Relaxed crystal structures

CsCrP2S7 (C2), relaxed in r2SCAN:
{"group": "C2", "cell": {"a": 8.634, "b": 9.656, "c": 6.949, "beta": 96.88}, "sites": [["Cs", "2a", 0, 0, 0], ["Cr", "2b", 0, 0.5904, 0.5], ["P", "4c", 0.2006, 0.2424, 0.5715], ["S", "2b", 0, 0.1128, 0.5], ["S", "4c", 0.1416, 0.4162, 0.7059], ["S", "4c", 0.1625, 0.6193, 0.2424], ["S", "4c", 0.1802, 0.7603, 0.6605]]}

AgCrP2S6 (P2/c), relaxed in r2SCAN:
{"group": "P2/a", "cell": {"a": 5.915, "b": 10.654, "c": 7.047, "beta": 105.39}, "sites": [["Ag", "2e", 0.75, 0.4384, 0], ["Cr", "2e", 0.25, 0.9211, 0], ["P", "4g", 0.295, 0.2459, 0.1624], ["S", "4g", 0.9819, 0.2303, 0.2278], ["S", "4g", 0.9879, 0.9231, 0.2173], ["S", "4g", 0.4785, 0.3948, 0.274]]}

CrPS (Pmn21), relaxed in r2SCAN:
{"group": "Pmn2_1", "cell": {"a": 3.598, "b": 4.766, "c": 5.827}, "sites": [["Cr", "2a", 0, 0.2537, 0], ["P", "2a", 0, 0.4346, 0.3876], ["S", "2a", 0, 0.0743, 0.6099]]}

RbCr2PS (I4mm), relaxed in r2SCAN:
{"group": "I4mm", "cell": {"a": 4.11, "c": 13.26}, "sites": [["Rb", "2a", 0, 0, 0], ["Cr", "4b", 0, 0.5, 0.2495], ["P", "2a", 0, 0, 0.3377], ["S", "2a", 0, 0, 0.658]]}

CrSiP2 (C2), relaxed in r2SCAN:
{"group": "C2", "cell": {"a": 11.425, "b": 5.386, "c": 5.743, "beta": 119.62}, "sites": [["Cr", "4c", 0.1409, 0, 0.3944], ["Si", "4c", 0.1193, 0.4944, 0.8686], ["P", "2a", 0, 0.2525, 0], ["P", "2b", 0, 0.7303, 0.5], ["P", "4c", 0.2468, 0.749, 0.2111]]}

CrPS3 (P31m), relaxed in r2SCAN:
{"group": "P31m", "cell": {"a": 6.062, "c": 6.248}, "sites": [["Cr", "2b", "1/3", "2/3", 0], ["P", "1a", 0, 0, 0.1079], ["P", "1a", 0, 0, 0.7484], ["S", "3c", 0.3192, 0, 0.2266], ["S", "3c", 0.6168, 0, 0.7753]]}

Cr2SbPSe6 (Pmn21), relaxed in PBE:
{"group": "Pmn2_1", "cell": {"a": 3.743, "b": 9.263, "c": 13.925}, "sites": [["Cr", "2a", 0, 0.9011, 0.045], ["Cr", "2a", 0, 0.4073, 0.4576], ["Sb", "2a", 0, 0.7945, 0.6677], ["P", "2a", 0, 0.2863, 0.8846], ["Se", "2a", 0, 0.9205, 0.4923], ["Se", "2a", 0, 0.0146, 0.2141], ["Se", "2a", 0, 0.7483, 0.8945], ["Se", "2a", 0, 0.4243, 0.0234], ["Se", "2a", 0, 0.5801, 0.3134], ["Se", "2a", 0, 0.2569, 0.6045]]}

CrPSe3 (Cmc21), relaxed in r2SCAN:
{"group": "Cmc2_1", "cell": {"a": 11.099, "b": 6.38, "c": 13.085}, "sites": [["Cr", "8b", 0.3335, 0.1785, 0], ["P", "4a", 0, 0.1784, 0.0496], ["P", "4a", 0, 0.178, 0.8771], ["Se", "4a", 0, 0.5044, 0.1135], ["Se", "8b", 0.1621, 0.0158, 0.1139], ["Se", "4a", 0, 0.7933, 0.8849], ["Se", "8b", 0.1929, 0.3706, 0.8849]]}

CrPS3 (P63), relaxed in PBE:
{"group": "P6_3", "cell": {"a": 6.029, "c": 6.228}, "sites": [["Cr", "2a", 0, 0, 0], ["P", "2b", "2/3", "1/3", 0.3782], ["S", "6c", 0.3153, 0.0192, 0.2567]]}

CuCrP2S6 (Cc), relaxed in PBE:
{"group": "Cc", "cell": {"a": 5.989, "b": 10.374, "c": 15.203, "beta": 103.86}, "sites": [["Cu", "4a", 0.068, 0.0056, 0.352], ["Cr", "4a", 0.0097, 0.3389, 0.2555], ["P", "4a", 0.0566, 0.6722, 0.3333], ["P", "4a", 0.9672, 0.6722, 0.1852], ["S", "4a", 0.7495, 0.6941, 0.3722], ["S", "4a", 0.2786, 0.8269, 0.3721], ["S", "4a", 0.2131, 0.4958, 0.3724], ["S", "4a", 0.279, 0.687, 0.153], ["S", "4a", 0.7595, 0.8305, 0.1529], ["S", "4a", 0.804, 0.4991, 0.1528]]}

CrMnSi2P4 (Pc), relaxed in r2SCAN:
{"group": "Pa", "cell": {"a": 6.403, "b": 7.855, "c": 6.254, "beta": 90.73}, "sites": [["Cr", "2a", 0.082, 0.3805, 0], ["Mn", "2a", 0.9259, 0.1368, 0.5138], ["Si", "2a", 0.0771, 0.8785, 0.0132], ["Si", "2a", 0.9332, 0.6278, 0.5036], ["P", "2a", 0.0669, 0.8682, 0.3733], ["P", "2a", 0.1003, 0.3934, 0.3897], ["P", "2a", 0.9317, 0.6428, 0.8667], ["P", "2a", 0.9111, 0.1157, 0.9011]]}
